Relaxed structures: amorphous Si61B25Zr14 oxynitride with 27% N

A learned potential made each cell by melting and quenching, and DFT then relaxed it at 0 K.

A cell of the glass, with its volume free (B9N17O46Si23Zr6), relaxed in r2SCAN+rVV10:
101
Lattice="10.8906 0 0 0 10.8906 0 0 0 10.8906" pbc="T T T"
O 4.47 7.35 0.01
B 10.719 7.251 0.144
O 9.447 7.786 0.056
O 0.711 4.123 0.278
Si 7.926 2.58 0.404
O 3.199 9.315 0.376
Si 10.647 0.935 0.513
Si 8.882 9.231 0.54
O 10.201 10.235 0.691
O 4.45 3.358 0.795
N 6.168 5.345 0.791
O 6.812 7.966 0.809
N 0.774 7.805 1.101
O 6.972 1.526 1.24
Si 3.856 1.91 1.19
N 8.362 3.846 1.463
O 2.312 2.129 1.614
B 6.691 8.984 1.745
Zr 10.406 4.055 1.833
O 0.106 1.53 2.02
N 8.06 9.435 2.027
Si 7.05 4.736 2.172
O 10.178 5.95 2.176
O 5.528 9.465 2.196
B 1.46 1.559 2.519
Si 0.102 7.302 2.6
N 4.58 1.405 2.705
Si 6.231 1.897 2.669
O 6.24 3.507 2.916
O 9.976 8.431 3.175
B 8.684 8.881 3.209
O 7.289 5.848 3.329
O 0.368 3.602 3.54
N 2.001 0.971 3.73
Zr 4.166 9.349 3.699
O 7.121 1.121 3.756
O 0.979 6.816 3.905
Si 3.658 1.386 4.202
N 2.017 9.197 4.248
O 7.928 8.631 4.33
O 5.129 7.89 4.412
O 10.468 10.87 4.405
Si 1.201 10.616 4.7
Zr 6.947 7.056 4.883
O 3.617 2.8 5.012
N 4.227 0.04 5.108
B 7.392 1.306 5.051
Si 0.146 3.606 5.123
Si 1.566 7.776 5.079
B 9.961 0.961 5.228
O 9.684 4.422 5.503
N 8.62 0.941 5.716
N 10.878 2.017 5.725
O 2.881 7.045 5.734
O 1.479 4.258 5.799
O 6.567 1.9 6.019
Si 2.811 3.448 6.268
O 0.513 8.108 6.319
B 4.176 10.521 6.499
N 1.122 10.673 6.521
N 7.997 6.547 6.708
O 5.531 7.034 6.766
Si 3.955 7.567 6.836
O 3.981 9.168 6.805
Si 0.889 1.397 7.037
Si 7.749 1.446 7.114
O 3.763 4.447 7.097
O 2.25 2.252 7.232
Zr 8.89 4.817 7.244
Si 0.346 9.363 7.376
O 4.35 0.447 7.589
Si 6.857 7.148 7.809
O 9.658 9.671 7.8
O 6.896 4.467 7.92
O 7.18 8.722 7.866
N 8.401 2.712 8.069
O 3.51 6.859 8.236
N 7.257 0.348 8.251
O 10.865 1.468 8.391
Si 3.481 5.249 8.488
Si 8.167 9.832 8.476
B 7.25 3.458 8.717
N 10.29 4.197 8.808
O 1.072 9.078 8.81
Si 9.852 2.57 9.019
O 2.041 4.834 9.024
Zr 5.337 0.315 9.261
O 6.62 6.726 9.357
O 4.622 4.785 9.518
Si 0.614 4.901 9.755
O 5.054 9.359 9.778
N 6.77 3.107 10.043
O 0.18 6.437 10
O 8.14 9.793 10.115
N 9.45 1.958 10.639
O 1.14 0.593 10.662
Si 5.463 4.122 10.705
B 4.239 8.681 10.656
Zr 1.338 9.46 10.724
O 4.24 1.024 10.787
Si 6.022 6.836 10.873

A cell of the glass, with its volume free (B9N17O44Si23Zr5), relaxed in r2SCAN+rVV10:
98
Lattice="10.8898 0 0 0 10.8898 0 0 0 10.8898" pbc="T T T"
O 3.636 2.218 0.042
O 10.856 7.981 0.235
O 0.044 10.495 0.467
Si 2.332 2.924 0.646
Si 0.971 9.207 0.64
Si 3.88 9.032 0.749
O 1.147 1.787 0.948
Si 10.811 6.516 0.886
B 7.485 0.801 1.156
N 8.666 1.612 1.453
O 3.722 7.566 1.509
O 1.368 6.253 1.567
O 4.941 4.408 1.933
O 7.496 5.583 1.897
O 9.689 6.446 2.03
N 3.996 10.309 1.96
O 6.679 0.282 2.126
N 2.488 3.148 2.349
Si 2.313 7.333 2.312
N 1.596 8.929 2.253
Si 1.36 1.86 2.644
Si 6.064 5.329 2.604
B 8.488 6.287 2.617
Si 5.219 0.368 2.798
O 4.867 1.965 2.764
Si 4.078 3.344 2.875
Si 9.139 2.087 3.037
Si 2.677 10.001 3.08
O 10.774 2.184 3.151
O 5.612 6.796 3.171
O 1.953 0.561 3.374
O 8.671 3.564 3.548
O 2.451 6.794 3.833
N 8.231 6.791 3.971
O 8.557 1.026 4.073
O 5.294 0.046 4.348
N 6.417 4.775 4.349
O 3.376 9.252 4.317
O 4.087 3.988 4.369
Si 6.584 6.669 4.504
O 9.983 9.808 4.697
Si 7.986 4.06 4.948
O 10.882 6.392 4.871
B 5.237 4.164 5.084
Si 8.709 10.677 5.062
Si 1.479 6.946 5.164
O 7.241 10.019 5.349
Si 9.328 6.659 5.37
O 1.312 8.53 5.539
B 5.898 10.742 5.619
O 7.517 2.717 5.717
Zr 3.976 8.13 5.836
N 5.927 7.304 5.852
N 8.838 5.1 5.961
B 6.283 2.4 6.21
O 5.949 1.119 6.393
N 5.376 3.581 6.379
N 2.581 6.482 6.362
N 9.115 7.903 6.529
Zr 10.798 9.366 6.612
N 5.211 9.753 6.59
O 9.03 0.145 6.658
O 2.902 0.267 7.035
Zr 7.174 8.508 7.092
O 9.677 2.685 7.336
N 0.53 0.521 7.425
Si 9.882 1.133 7.656
Si 4.106 10.314 7.711
B 1.851 0.845 7.753
O 0.614 5.189 7.848
Si 2.166 5.701 7.806
Si 4.751 4.077 7.889
Zr 9.609 4.551 7.864
O 3.178 4.435 7.953
O 3.449 8.794 8.005
O 0.817 8.707 8.346
O 5.582 5.307 8.51
B 6.834 5.878 8.647
O 6.903 7.244 8.578
O 2.305 1.643 8.822
O 4.909 2.744 8.791
O 7.954 5.108 8.807
O 7.126 10.051 8.791
Si 2.205 8.311 9.04
O 2.399 6.698 9.102
N 4.58 0.165 9.194
N 9.154 0.739 9.16
Si 3.85 1.705 9.396
B 7.935 0.156 9.491
O 10.485 3.178 9.956
Si 5.908 10.314 9.979
B 0.336 4.227 10.399
O 10.566 5.404 10.624
N 2.447 9.101 10.577
N 7.142 0.384 10.696
O 1.686 4.105 10.678
O 5.29 9.056 10.788
Zr 10.122 1.338 10.878

A cell of the glass, with its volume free (B10N16O45Si22Zr5), relaxed in r2SCAN+rVV10:
98
Lattice="10.9117 0 0 0 10.9117 0 0 0 10.9117" pbc="T T T"
B 2.293 7.972 0.094
O 2.361 4.162 0.29
O 6.167 8.375 0.316
B 8.512 6.573 0.534
O 4.809 2.045 0.769
B 9.456 9.003 0.818
N 9.207 7.717 0.957
N 9.739 10.271 1.004
Si 5.786 3.315 1.126
B 4.78 0.736 1.171
O 9.992 2.47 1.178
O 5.897 10.847 1.245
Si 2.164 1.266 1.369
Si 3.322 9.384 1.404
N 3.481 0.171 1.497
N 1.89 8.481 1.474
B 2.331 3.969 1.646
N 8.128 5.683 1.61
Si 6.18 9.302 1.648
O 7.123 2.704 1.754
O 0.938 0.544 2.151
N 2.038 2.698 2.226
Zr 8.677 3.814 2.155
O 5.134 4.206 2.295
O 2.731 5 2.449
O 4.655 8.869 2.449
Si 10.618 10.407 2.383
B 1.109 8.103 2.703
O 7.282 8.993 2.717
O 10.798 4.465 2.983
Zr 8.273 7.203 3.025
O 1.175 6.83 3.136
Zr 0.178 2.373 3.26
Si 3.983 4.574 3.359
N 0.3 9.126 3.364
O 10.084 0.31 3.777
Si 0.193 5.791 3.928
B 4.394 8.563 3.878
O 8.992 2.861 3.989
O 9.75 6.648 4.107
O 7.029 6.124 4.18
O 4.38 5.837 4.256
O 3.15 8.84 4.253
O 3.636 3.378 4.372
O 5.38 8.083 4.668
Si 10.807 10.052 4.823
Si 5.693 6.483 4.949
O 0.621 2.4 5.106
O 4.894 1.594 5.27
B 3.773 2.408 5.289
O 0.795 5.452 5.398
N 1.263 10.778 5.614
Si 8.801 3.107 5.663
O 9.638 9.321 5.691
N 7.086 3.226 5.948
N 9.585 4.396 6.237
Zr 2.717 9.309 6.189
Si 1.315 1.489 6.253
N 2.831 2.329 6.432
B 10.77 5.028 6.433
O 9.108 1.685 6.498
Si 5.911 2.065 6.473
N 5.767 5.951 6.595
O 4.475 10.031 6.73
O 7.21 9.41 6.821
Si 6.424 4.383 7.024
O 3.481 7.508 7.115
O 1.171 8.428 7.136
Si 8.83 9.23 7.136
O 6.316 0.821 7.426
N 5.108 3.307 7.386
Si 5.914 10.149 7.472
Si 3.456 3.458 7.603
O 0.496 1.461 7.67
O 0.351 5.422 7.695
Si 4.512 6.402 7.664
O 3.358 5.176 7.795
Si 9.806 1.135 7.856
O 9.427 10.483 7.979
Zr 1.595 6.809 8.103
N 8.977 7.83 8.051
O 7.288 4.546 8.37
O 2.728 3.017 8.93
B 8.529 7.093 8.997
O 5.638 9.554 8.979
O 5.04 6.952 9.123
O 9.367 1.698 9.33
O 0.235 3.475 9.91
Si 7.429 4.731 9.94
Si 5.095 8.377 9.962
N 8.086 6.32 10.072
O 1.665 7.226 10.09
Si 1.763 3.053 10.172
Si 9.819 2.745 10.462
O 8.602 3.814 10.611
O 1.804 1.518 10.726
O 6.074 4.252 10.72
N 3.613 8.659 10.778

A cell of the glass, with its volume free (B9N17O46Si24Zr5), relaxed in r2SCAN+rVV10:
101
Lattice="10.9908 0 0 0 10.9908 0 0 0 10.9908" pbc="T T T"
O 9.9 3.213 0.178
O 4.086 5.381 0.155
O 7.736 1.789 0.382
Si 3.175 6.737 0.425
O 3.982 8.087 0.41
Zr 5.301 9.653 0.446
O 6.056 3.916 0.554
O 1.153 10.451 0.628
O 9.789 9.253 0.78
O 2.564 2.558 0.998
O 0.464 5.144 1.004
O 8.918 6.158 1.04
Si 9.122 2.17 1.134
Si 8.175 9.374 1.113
O 10.103 0.909 1.186
N 6.894 8.286 1.258
Si 5.025 4.742 1.444
Si 10.743 10.453 1.414
O 2.335 6.318 1.757
B 1.5 5.207 1.882
N 4.899 10.435 2.087
O 5.394 6.118 2.15
O 8.359 10.303 2.416
Si 2.866 3.003 2.536
O 4.285 3.79 2.506
O 8.891 2.757 2.612
Si 6.391 7.339 2.558
Si 9.047 6.151 2.668
O 1.753 4.195 2.787
O 0.099 10.25 2.97
O 10.013 7.376 3.178
O 7.59 6.472 3.259
O 9.673 4.842 3.352
O 2.914 1.823 3.635
B 9.523 3.491 3.605
Si 5.301 10.027 3.659
N 5.578 8.248 3.766
Si 8.226 10.39 4.023
B 0.73 9.999 4.138
B 9.949 8.295 4.186
O 6.679 10.697 4.228
O 9.105 0.622 4.509
N 0.31 8.701 4.739
N 8.783 8.916 4.745
O 1.658 10.764 4.699
O 9.984 2.968 4.776
N 1.923 6.624 4.762
B 1.177 7.681 4.816
Si 2.985 0.696 4.883
B 3.135 6.201 4.929
N 4.315 10.608 4.978
N 4.442 5.919 5.133
Si 5.409 7.383 5.224
Si 9.374 1.704 5.696
O 6.739 6.933 6.014
O 7.938 2.353 6.149
O 5.849 3.862 6.163
O 4.464 8.278 6.151
N 2.874 1.547 6.366
B 2.852 2.849 6.379
Si 4.629 4.832 6.456
Si 4.91 9.82 6.452
N 3.038 4.166 6.555
Zr 8.057 8.301 6.588
O 6.531 9.636 6.745
N 10.169 0.991 6.944
Si 6.641 2.669 6.979
O 5.609 1.449 7.157
O 9.324 6.735 7.207
O 0.849 5.534 7.809
O 2.633 7.951 7.83
N 3.985 10.18 7.842
O 4.651 5.478 8.001
O 9.245 9.487 8.181
Si 9.692 0.208 8.276
Si 10.46 6.246 8.256
B 3.013 9.268 8.284
Zr 4.182 1.16 8.504
O 6.835 3.266 8.499
Zr 2.624 4.925 8.542
N 10.945 7.803 8.915
O 8.297 0.788 8.972
Si 1.577 7.948 9.112
B 9.679 8.474 9.061
N 3.738 3.3 9.391
O 10.819 0.01 9.452
N 2.165 9.477 9.457
Zr 5.803 4.457 9.632
N 2.34 1.13 9.705
N 9.899 5.409 9.671
O 8.706 7.86 9.822
O 5.665 0.652 9.979
O 1.254 3.793 9.961
O 7.146 5.873 9.967
O 2.211 6.662 10.03
Si 1.341 10.83 10.04
Si 7.296 0.746 10.22
Si 2.487 2.637 10.37
Si 8.616 6.311 10.434
Si 10.836 4.402 10.686
O 7.438 10.247 10.912

A cell of the glass, with its volume free (B10N16O45Si22Zr5), relaxed in r2SCAN+rVV10:
98
Lattice="10.7326 0 0 0 10.7326 0 0 0 10.7326" pbc="T T T"
O 9.121 6.58 0.159
B 7.347 10.082 0.188
O 6.791 2.552 0.362
Zr 10.211 10.095 0.648
Si 0.951 4.447 0.842
Si 3.328 6.595 0.831
Si 8.412 7.875 0.833
O 1.995 5.648 1.002
O 2.95 8.12 1.134
Zr 5.443 0.906 1.247
B 6.155 3.481 1.172
O 3.654 10.723 1.227
O 10.162 1.272 1.278
O 7.363 10.69 1.493
O 4.936 3.014 1.604
N 6.917 7.666 1.615
N 6.79 4.691 1.743
O 4.539 6.1 1.811
N 8.87 3.267 1.909
O 9.402 8.597 1.984
Si 2.813 9.536 1.961
N 0.947 3.377 2.123
Si 6.165 6.29 2.114
B 8.208 4.488 2.171
N 1.138 9.79 2.338
Si 10.228 2.417 2.467
O 8.847 5.557 2.767
O 3.031 4.122 3.133
Zr 7.399 9.401 3.208
B 1.743 3.839 3.266
O 3.478 9.346 3.425
N 5.571 0.468 3.503
B 0.717 9.722 3.59
Zr 4.904 4.21 3.724
O 6.267 2.798 3.816
O 6.015 6.121 3.857
O 8.441 0.103 4.073
N 10.472 1.816 4.101
Si 9.169 6.473 4.072
O 0.074 6.654 4.137
B 6.126 1.544 4.342
N 8.167 7.781 4.301
Si 4.674 9.963 4.344
N 1.034 4.127 4.496
N 5.819 8.762 4.517
N 0.152 9.859 4.839
Si 9.731 0.47 4.904
Si 6.643 7.368 4.916
Si 0.995 5.691 5.093
Si 0.111 2.986 5.324
O 8.666 5.558 5.321
O 2.488 6.288 5.299
O 4.297 3.933 5.593
O 6.419 1.46 5.706
O 3.931 10.519 5.678
B 8.424 4.327 5.794
O 9.393 3.397 5.885
O 2.072 8.614 6.117
O 7.173 4.012 6.198
Si 0.51 9.002 6.318
O 9.482 0.714 6.483
O 0.292 5.504 6.549
O 6.548 7.02 6.486
O 0.871 2.501 6.65
Si 2.769 7.252 6.592
O 10.301 7.742 6.65
Si 6.733 2.594 6.861
Si 4.047 3.384 7.106
Si 3.869 0.335 7.201
N 3.175 1.915 7.188
B 10.38 6.494 7.246
N 4.274 6.973 7.318
B 5.623 7.495 7.378
B 1.764 1.969 7.508
O 0.409 9.918 7.635
O 5.341 0.218 7.792
O 5.472 3.013 7.763
Si 8.733 0.71 7.947
O 7.829 2.073 7.928
O 7.779 10.153 7.936
O 2.003 6.729 8
O 3.378 4.474 8.133
O 2.937 10.154 8.199
O 5.926 8.394 8.348
O 9.767 6.238 8.416
Si 3.417 6.053 8.51
Si 6.305 9.954 8.625
O 1.31 1.382 8.67
Si 1.445 10.49 8.753
O 9.421 0.953 9.436
O 8.226 4.386 9.623
Si 9.45 5.441 9.778
O 3.812 6.322 10.041
O 1.051 9.88 10.18
N 6.182 10.462 10.234
N 10.601 4.303 10.38
Zr 8.808 2.7 10.521
N 8.446 9.239 10.527

A cell of the glass, with its volume free (B9N17O44Si23Zr5), relaxed in r2SCAN+rVV10:
98
Lattice="10.8241 0 0 0 10.8241 0 0 0 10.8241" pbc="T T T"
O 0.811 0.259 0.074
O 8.503 3.683 0.121
O 2.421 7.584 0.316
N 9.024 9.335 0.347
O 10.314 7.039 0.368
O 5.826 5.015 0.47
O 4.581 9.123 0.514
B 8.779 10.673 0.615
N 1.955 4.26 0.794
Si 5.386 3.492 0.861
Si 3.039 3.029 1.206
O 7.017 7.356 1.193
O 10.573 2.19 1.383
Zr 0.748 5.876 1.4
Si 3.607 8.201 1.401
Si 0.8 1.011 1.503
O 2.352 1.606 1.621
Si 5.91 6.246 1.558
N 6.392 2.348 1.664
Zr 8.544 2.311 1.653
O 4.429 6.867 1.793
O 8.62 0.192 1.939
Zr 8.023 8.774 2.194
N 4.309 3.333 2.251
O 10.12 4.948 2.341
B 5.159 2.136 2.538
O 3.063 9.129 2.563
O 0.834 10.785 2.702
O 6.48 9.749 2.776
O 6.331 5.597 2.963
O 1.586 6.485 3.126
N 4.736 0.996 3.305
Zr 2.716 0.121 3.506
N 9.061 2.826 3.732
Si 9.731 4.379 3.802
O 8.646 7.971 3.927
Si 5.986 10.819 3.887
Si 6.899 5.078 4.336
O 7.231 0.927 4.446
O 8.517 5.304 4.399
N 1.738 1.943 4.498
O 6.553 3.508 4.534
Si 1.171 6.271 4.67
Si 7.77 2.416 4.756
N 0.401 4.691 4.754
O 0.08 7.366 5.11
O 5.559 9.837 5.116
Si 1.206 3.32 5.245
Si 9.348 7.705 5.344
O 2.982 10.194 5.336
O 6.192 5.903 5.55
N 0.26 0.209 5.698
B 1.002 1.362 5.655
O 2.358 6.344 5.801
B 10.213 10.164 5.953
Si 4.308 9.773 6.135
N 9.307 9.174 6.265
O 8.089 2.619 6.355
O 8.785 6.646 6.477
N 0.866 2.519 6.661
O 4.129 8.219 6.679
Si 3.266 6.902 7.032
Si 5.86 5.461 7.053
B 7.237 2.896 7.394
O 6.442 4.035 7.435
O 4.324 5.707 7.401
O 4.688 10.739 7.374
O 6.941 8.96 7.656
Si 8.557 9.243 7.8
Si 8.511 6.48 8.049
O 6.735 6.582 8.046
O 3.861 2.457 8.178
Si 0.699 2.238 8.317
O 1.053 0.646 8.389
O 2.445 7.139 8.425
B 6.331 7.995 8.384
O 8.968 10.689 8.36
N 7.144 1.966 8.487
O 8.875 5.075 8.682
Zr 5.245 1.115 8.788
N 8.95 7.89 8.829
N 9.901 2.5 8.9
Si 8.635 1.321 9.017
B 3.285 2.873 9.326
N 1.816 3.092 9.359
O 5.498 8.121 9.412
O 2.763 9.699 9.442
N 0.524 8.837 9.508
Si 1.242 10.39 9.544
Si 2.098 8.176 9.62
Si 9.494 3.967 9.734
O 5.881 10.455 9.953
O 0.095 4.633 10.215
Si 9.906 8.27 10.238
B 5.323 9.268 10.241
B 1.309 3.945 10.392
O 8.529 0.951 10.613
N 4.09 2.852 10.569
